Relaxed structures from a DFT study of AlHF2 adsorbed on Al/Ir-terminated IrAl(110)

They can include metastable forms and reference structures, such as a clean host or a free molecule. Learned potentials proposed many of the starting structures, and made any amorphous part.

A slab (Al33F2HIr32), relaxed in rev-vdW-DF2 with the first 32 atoms held:
68
Lattice="10.4141 0 0 -3.4714 9.8185 0 0 0 22.5" pbc="T T F"
Ir 0.868 1.227 6
Al 3.471 1.227 6
Ir 6.075 1.227 6
Al 8.678 1.227 6
Al 0 3.682 6
Ir 2.603 3.682 6
Al 5.207 3.682 6
Ir 7.81 3.682 6
Ir -0.868 6.136 6
Al 1.736 6.136 6
Ir 4.339 6.136 6
Al 6.943 6.136 6
Al -1.736 8.591 6
Ir 0.868 8.591 6
Al 3.471 8.591 6
Ir 6.075 8.591 6
Al 0 0 8.126
Ir 2.603 0 8.126
Al 5.207 0 8.126
Ir 7.81 0 8.126
Ir -0.868 2.455 8.126
Al 1.736 2.455 8.126
Ir 4.339 2.455 8.126
Al 6.943 2.455 8.126
Al -1.736 4.909 8.126
Ir 0.868 4.909 8.126
Al 3.471 4.909 8.126
Ir 6.075 4.909 8.126
Ir -2.603 7.364 8.126
Al 0 7.364 8.126
Ir 2.603 7.364 8.126
Al 5.207 7.364 8.126
Ir 0.868 1.227 10.189
Ir 6.074 1.225 10.204
Ir 2.604 3.681 10.195
Ir 7.797 3.691 10.208
Ir -0.866 6.138 10.204
Ir 4.357 6.124 10.191
Ir 0.868 8.591 10.197
Ir 6.075 8.591 10.195
Al 3.469 1.221 10.265
Al 8.666 1.234 10.27
Al -0.011 3.691 10.269
Al 5.212 3.666 10.282
Al 1.743 6.139 10.262
Al 6.958 6.136 10.283
Al -1.731 8.595 10.265
Al 3.472 8.584 10.263
Ir 9.53 2.466 12.249
Ir 2.597 0.004 12.274
Ir 4.327 2.43 12.266
Ir 0.874 4.923 12.266
Ir 6.078 4.906 12.328
Ir -2.585 7.383 12.265
Ir 2.608 7.361 12.265
Ir 4.329 9.808 12.267
Al 10.407 0.011 12.496
Al 1.722 2.458 12.496
Al 3.493 4.919 12.505
Al 5.206 7.341 12.507
Al 0.011 7.374 12.52
Al 1.73 9.805 12.52
Al 6.938 2.414 12.778
Al -1.698 4.928 12.777
F 8.429 4.893 14.649
F 6.883 2.698 14.653
Al 6.644 4.509 14.715
H 6.004 4.963 16.083

A slab (Al33F2HIr32), relaxed in rev-vdW-DF2 with the first 32 atoms held:
68
Lattice="10.4141 0 0 -3.4714 9.8185 0 0 0 22.5" pbc="T T F"
Ir 0.868 1.227 6
Al 3.471 1.227 6
Ir 6.075 1.227 6
Al 8.678 1.227 6
Al 0 3.682 6
Ir 2.603 3.682 6
Al 5.207 3.682 6
Ir 7.81 3.682 6
Ir -0.868 6.136 6
Al 1.736 6.136 6
Ir 4.339 6.136 6
Al 6.943 6.136 6
Al -1.736 8.591 6
Ir 0.868 8.591 6
Al 3.471 8.591 6
Ir 6.075 8.591 6
Al 0 0 8.126
Ir 2.603 0 8.126
Al 5.207 0 8.126
Ir 7.81 0 8.126
Ir -0.868 2.455 8.126
Al 1.736 2.455 8.126
Ir 4.339 2.455 8.126
Al 6.943 2.455 8.126
Al -1.736 4.909 8.126
Ir 0.868 4.909 8.126
Al 3.471 4.909 8.126
Ir 6.075 4.909 8.126
Ir -2.603 7.364 8.126
Al 0 7.364 8.126
Ir 2.603 7.364 8.126
Al 5.207 7.364 8.126
Ir 0.862 1.233 10.196
Ir 6.113 1.199 10.22
Ir 2.601 3.683 10.197
Ir 7.817 3.679 10.193
Ir -0.867 6.136 10.193
Ir 4.328 6.147 10.213
Ir 0.873 8.582 10.198
Ir 6.035 8.611 10.233
Al 3.475 1.229 10.272
Al 8.69 1.242 10.284
Al 0.004 3.691 10.265
Al 5.207 3.679 10.25
Al 1.728 6.125 10.26
Al 6.937 6.145 10.279
Al -1.74 8.597 10.251
Al 3.469 8.575 10.308
Ir -0.845 2.496 12.274
Ir 4.342 2.485 12.263
Ir 0.869 4.923 12.276
Ir 6.068 4.875 12.258
Ir -2.574 7.393 12.259
Ir 2.593 7.375 12.342
Ir -0.893 9.815 12.265
Ir 7.797 0.05 12.443
Al 5.138 0.029 12.451
Al 10.409 0.007 12.485
Al 1.756 2.464 12.518
Al 6.94 2.468 12.518
Al -1.746 4.939 12.507
Al 3.472 4.939 12.54
Al 0.018 7.381 12.562
Al 5.311 7.273 12.707
H 8.111 0.236 14.041
Al 3.482 8.368 14.401
F 5.021 7.453 14.601
F 2.868 8.832 15.869

A slab (Al33F2HIr32), relaxed in rev-vdW-DF2 with the first 32 atoms held:
68
Lattice="10.4141 0 0 -3.4714 9.8185 0 0 0 22.5" pbc="T T F"
Ir 0.868 1.227 6
Al 3.471 1.227 6
Ir 6.075 1.227 6
Al 8.678 1.227 6
Al 0 3.682 6
Ir 2.603 3.682 6
Al 5.207 3.682 6
Ir 7.81 3.682 6
Ir -0.868 6.136 6
Al 1.736 6.136 6
Ir 4.339 6.136 6
Al 6.943 6.136 6
Al -1.736 8.591 6
Ir 0.868 8.591 6
Al 3.471 8.591 6
Ir 6.075 8.591 6
Al 0 0 8.126
Ir 2.603 0 8.126
Al 5.207 0 8.126
Ir 7.81 0 8.126
Ir -0.868 2.455 8.126
Al 1.736 2.455 8.126
Ir 4.339 2.455 8.126
Al 6.943 2.455 8.126
Al -1.736 4.909 8.126
Ir 0.868 4.909 8.126
Al 3.471 4.909 8.126
Ir 6.075 4.909 8.126
Ir -2.603 7.364 8.126
Al 0 7.364 8.126
Ir 2.603 7.364 8.126
Al 5.207 7.364 8.126
Ir 0.869 1.225 10.19
Ir 6.075 1.226 10.205
Ir 2.606 3.68 10.195
Ir 7.799 3.693 10.218
Ir -0.866 6.136 10.209
Ir 4.354 6.124 10.19
Ir 0.867 8.59 10.197
Ir 6.075 8.593 10.195
Al 3.47 1.22 10.267
Al 8.665 1.233 10.271
Al -0.006 3.689 10.267
Al 5.208 3.664 10.276
Al 1.745 6.141 10.262
Al 6.955 6.144 10.279
Al -1.73 8.595 10.264
Al 3.471 8.583 10.261
Ir 9.544 2.457 12.248
Ir 2.597 0 12.276
Ir 4.333 2.431 12.267
Ir 0.892 4.921 12.262
Ir 6.071 4.914 12.311
Ir -2.584 7.389 12.264
Ir 2.609 7.364 12.268
Ir 4.325 9.803 12.268
Al 10.406 0.006 12.503
Al 1.734 2.452 12.489
Al 3.498 4.922 12.521
Al 5.204 7.342 12.509
Al 0.015 7.375 12.526
Al 1.727 9.804 12.527
Al -1.694 4.927 12.687
Al 6.934 2.405 12.763
H 8.557 4.806 14.471
F 6.949 2.739 14.638
Al 6.844 4.551 14.613
F 6.3 5.137 16.067

A slab (Al33F2HIr32), relaxed in rev-vdW-DF2 with the first 32 atoms held:
68
Lattice="10.4141 0 0 -3.4714 9.8185 0 0 0 22.5" pbc="T T F"
Ir 0.868 1.227 6
Al 3.471 1.227 6
Ir 6.075 1.227 6
Al 8.678 1.227 6
Al 0 3.682 6
Ir 2.603 3.682 6
Al 5.207 3.682 6
Ir 7.81 3.682 6
Ir -0.868 6.136 6
Al 1.736 6.136 6
Ir 4.339 6.136 6
Al 6.943 6.136 6
Al -1.736 8.591 6
Ir 0.868 8.591 6
Al 3.471 8.591 6
Ir 6.075 8.591 6
Al 0 0 8.126
Ir 2.603 0 8.126
Al 5.207 0 8.126
Ir 7.81 0 8.126
Ir -0.868 2.455 8.126
Al 1.736 2.455 8.126
Ir 4.339 2.455 8.126
Al 6.943 2.455 8.126
Al -1.736 4.909 8.126
Ir 0.868 4.909 8.126
Al 3.471 4.909 8.126
Ir 6.075 4.909 8.126
Ir -2.603 7.364 8.126
Al 0 7.364 8.126
Ir 2.603 7.364 8.126
Al 5.207 7.364 8.126
Ir 0.87 1.226 10.197
Ir 6.067 1.226 10.197
Al 8.669 1.215 10.248
Ir 2.591 3.695 10.19
Ir 7.809 3.683 10.197
Ir -0.852 6.128 10.191
Ir 4.348 6.138 10.204
Al 1.752 6.16 10.245
Ir 0.866 8.6 10.204
Ir 6.076 8.584 10.197
Al 3.456 1.239 10.277
Al -0.004 3.675 10.286
Al 5.2 3.68 10.28
Al 6.959 6.126 10.277
Al -1.736 8.584 10.28
Al 3.474 8.596 10.273
Ir 9.52 2.414 12.237
Ir 2.587 0.019 12.284
Ir 7.815 0.007 12.272
Ir 4.298 2.454 12.28
Ir 0.882 4.924 12.29
Ir 6.098 4.9 12.285
Ir -2.591 7.327 12.279
Ir 2.607 7.369 12.265
Al 5.207 0.004 12.505
Al 6.914 2.451 12.503
Al 3.462 4.886 12.501
Al -0.019 7.347 12.499
Al 5.211 7.366 12.504
Al 6.949 9.79 12.503
Al -1.724 4.897 12.848
Al 1.719 2.458 12.864
F 1.236 2.765 14.692
Al 0.556 4.478 14.695
F -1.283 4.554 14.682
H 1.018 5.127 16.057

A slab (Al33F2HIr32), relaxed in rev-vdW-DF2 with the first 32 atoms held:
68
Lattice="10.4141 0 0 -3.4714 9.8185 0 0 0 22.5" pbc="T T F"
Ir 0.868 1.227 6
Al 3.471 1.227 6
Ir 6.075 1.227 6
Al 8.678 1.227 6
Al 0 3.682 6
Ir 2.603 3.682 6
Al 5.207 3.682 6
Ir 7.81 3.682 6
Ir -0.868 6.136 6
Al 1.736 6.136 6
Ir 4.339 6.136 6
Al 6.943 6.136 6
Al -1.736 8.591 6
Ir 0.868 8.591 6
Al 3.471 8.591 6
Ir 6.075 8.591 6
Al 0 0 8.126
Ir 2.603 0 8.126
Al 5.207 0 8.126
Ir 7.81 0 8.126
Ir -0.868 2.455 8.126
Al 1.736 2.455 8.126
Ir 4.339 2.455 8.126
Al 6.943 2.455 8.126
Al -1.736 4.909 8.126
Ir 0.868 4.909 8.126
Al 3.471 4.909 8.126
Ir 6.075 4.909 8.126
Ir -2.603 7.364 8.126
Al 0 7.364 8.126
Ir 2.603 7.364 8.126
Al 5.207 7.364 8.126
Ir 0.859 1.226 10.204
Al 3.455 1.204 10.245
Ir 6.058 1.235 10.191
Ir 2.616 3.669 10.191
Ir 7.812 3.68 10.197
Ir -0.86 6.138 10.197
Ir 4.338 6.137 10.197
Al 6.952 6.149 10.248
Ir 0.869 8.582 10.204
Ir 6.073 8.599 10.197
Al 8.662 1.238 10.277
Al 0.007 3.684 10.28
Al 5.211 3.688 10.287
Al 1.751 6.124 10.277
Al -1.739 8.587 10.273
Al 3.471 8.598 10.28
Ir 6.102 4.947 12.236
Ir 7.798 0.038 12.279
Ir 4.327 2.437 12.291
Ir 9.522 2.464 12.285
Ir 0.908 4.91 12.279
Ir 2.62 7.344 12.285
Ir 7.806 7.357 12.272
Ir -0.872 9.813 12.264
Al 5.226 0.016 12.498
Al 1.744 2.478 12.498
Al -1.707 4.912 12.502
Al -0.001 7.359 12.505
Al 5.2 7.392 12.502
Al 6.939 9.816 12.505
Al 6.932 2.469 12.861
Al 3.488 4.904 12.861
F 6.481 2.811 14.693
Al 4.64 2.879 14.698
F 3.961 4.592 14.693
H 4.179 2.226 16.059

A slab (Al33F2HIr32), relaxed in rev-vdW-DF2 with the first 32 atoms held:
68
Lattice="10.4141 0 0 -3.4714 9.8185 0 0 0 22.5" pbc="T T F"
Ir 0.868 1.227 6
Al 3.471 1.227 6
Ir 6.075 1.227 6
Al 8.678 1.227 6
Al 0 3.682 6
Ir 2.603 3.682 6
Al 5.207 3.682 6
Ir 7.81 3.682 6
Ir -0.868 6.136 6
Al 1.736 6.136 6
Ir 4.339 6.136 6
Al 6.943 6.136 6
Al -1.736 8.591 6
Ir 0.868 8.591 6
Al 3.471 8.591 6
Ir 6.075 8.591 6
Al 0 0 8.126
Ir 2.603 0 8.126
Al 5.207 0 8.126
Ir 7.81 0 8.126
Ir -0.868 2.455 8.126
Al 1.736 2.455 8.126
Ir 4.339 2.455 8.126
Al 6.943 2.455 8.126
Al -1.736 4.909 8.126
Ir 0.868 4.909 8.126
Al 3.471 4.909 8.126
Ir 6.075 4.909 8.126
Ir -2.603 7.364 8.126
Al 0 7.364 8.126
Ir 2.603 7.364 8.126
Al 5.207 7.364 8.126
Ir 0.906 1.198 10.219
Ir 6.069 1.233 10.197
Al 0 3.678 10.249
Ir 2.61 3.679 10.193
Ir 7.808 3.683 10.197
Ir -0.879 6.147 10.213
Ir 4.34 6.136 10.193
Ir 0.828 8.611 10.233
Ir 6.081 8.582 10.199
Al 3.483 1.242 10.284
Al 8.682 1.229 10.271
Al 5.212 3.691 10.264
Al 1.73 6.145 10.278
Al 6.936 6.125 10.26
Al -1.738 8.575 10.309
Al 3.468 8.597 10.25
Ir -0.864 2.483 12.262
Ir 4.363 2.495 12.274
Ir 0.862 4.873 12.256
Ir 6.076 4.923 12.275
Ir 2.634 7.393 12.259
Ir 7.8 7.375 12.343
Ir 4.315 9.814 12.265
Ir 2.591 0.05 12.444
Al 5.203 0.006 12.486
Al 10.347 0.029 12.454
Al 1.734 2.467 12.517
Al 6.964 2.463 12.518
Al -1.735 4.938 12.54
Al 3.462 4.938 12.506
Al 5.226 7.381 12.562
Al 0.104 7.271 12.7
H 2.9 0.232 14.044
Al -1.72 8.361 14.402
F -0.181 7.447 14.597
F -2.329 8.824 15.874

A slab (Al33F2HIr32), relaxed in rev-vdW-DF2 with the first 32 atoms held:
68
Lattice="10.4141 0 0 -3.4714 9.8185 0 0 0 22.5" pbc="T T F"
Ir 0.868 1.227 6
Al 3.471 1.227 6
Ir 6.075 1.227 6
Al 8.678 1.227 6
Al 0 3.682 6
Ir 2.603 3.682 6
Al 5.207 3.682 6
Ir 7.81 3.682 6
Ir -0.868 6.136 6
Al 1.736 6.136 6
Ir 4.339 6.136 6
Al 6.943 6.136 6
Al -1.736 8.591 6
Ir 0.868 8.591 6
Al 3.471 8.591 6
Ir 6.075 8.591 6
Al 0 0 8.126
Ir 2.603 0 8.126
Al 5.207 0 8.126
Ir 7.81 0 8.126
Ir -0.868 2.455 8.126
Al 1.736 2.455 8.126
Ir 4.339 2.455 8.126
Al 6.943 2.455 8.126
Al -1.736 4.909 8.126
Ir 0.868 4.909 8.126
Al 3.471 4.909 8.126
Ir 6.075 4.909 8.126
Ir -2.603 7.364 8.126
Al 0 7.364 8.126
Ir 2.603 7.364 8.126
Al 5.207 7.364 8.126
Ir 0.907 1.2 10.22
Ir 6.061 1.235 10.212
Al 8.681 1.228 10.25
Ir 2.614 3.68 10.198
Ir 7.808 3.684 10.197
Ir -0.875 6.14 10.197
Ir 4.339 6.136 10.193
Ir 0.835 8.623 10.233
Ir 6.08 8.586 10.193
Al 3.485 1.234 10.308
Al -0.001 3.678 10.272
Al 5.215 3.693 10.26
Al 1.729 6.138 10.251
Al 6.935 6.129 10.265
Al -1.746 8.575 10.285
Al 3.461 8.594 10.279
Ir 7.84 0.018 12.258
Ir 9.519 2.442 12.263
Ir 4.324 2.461 12.342
Ir 0.863 4.935 12.265
Ir 6.063 4.904 12.276
Ir 2.585 7.326 12.259
Ir 7.779 7.329 12.274
Ir -0.92 9.815 12.444
Al 6.914 2.444 12.539
Al 1.685 2.51 12.451
Al 8.677 4.887 12.519
Al -0.009 7.367 12.485
Al 5.175 7.364 12.507
Al 6.928 9.817 12.518
Al 3.462 4.886 12.562
Al 1.856 9.751 12.708
H -0.991 9.462 14.044
Al 3.686 1.291 14.402
F 5.061 0.144 14.602
F 3.049 1.724 15.87
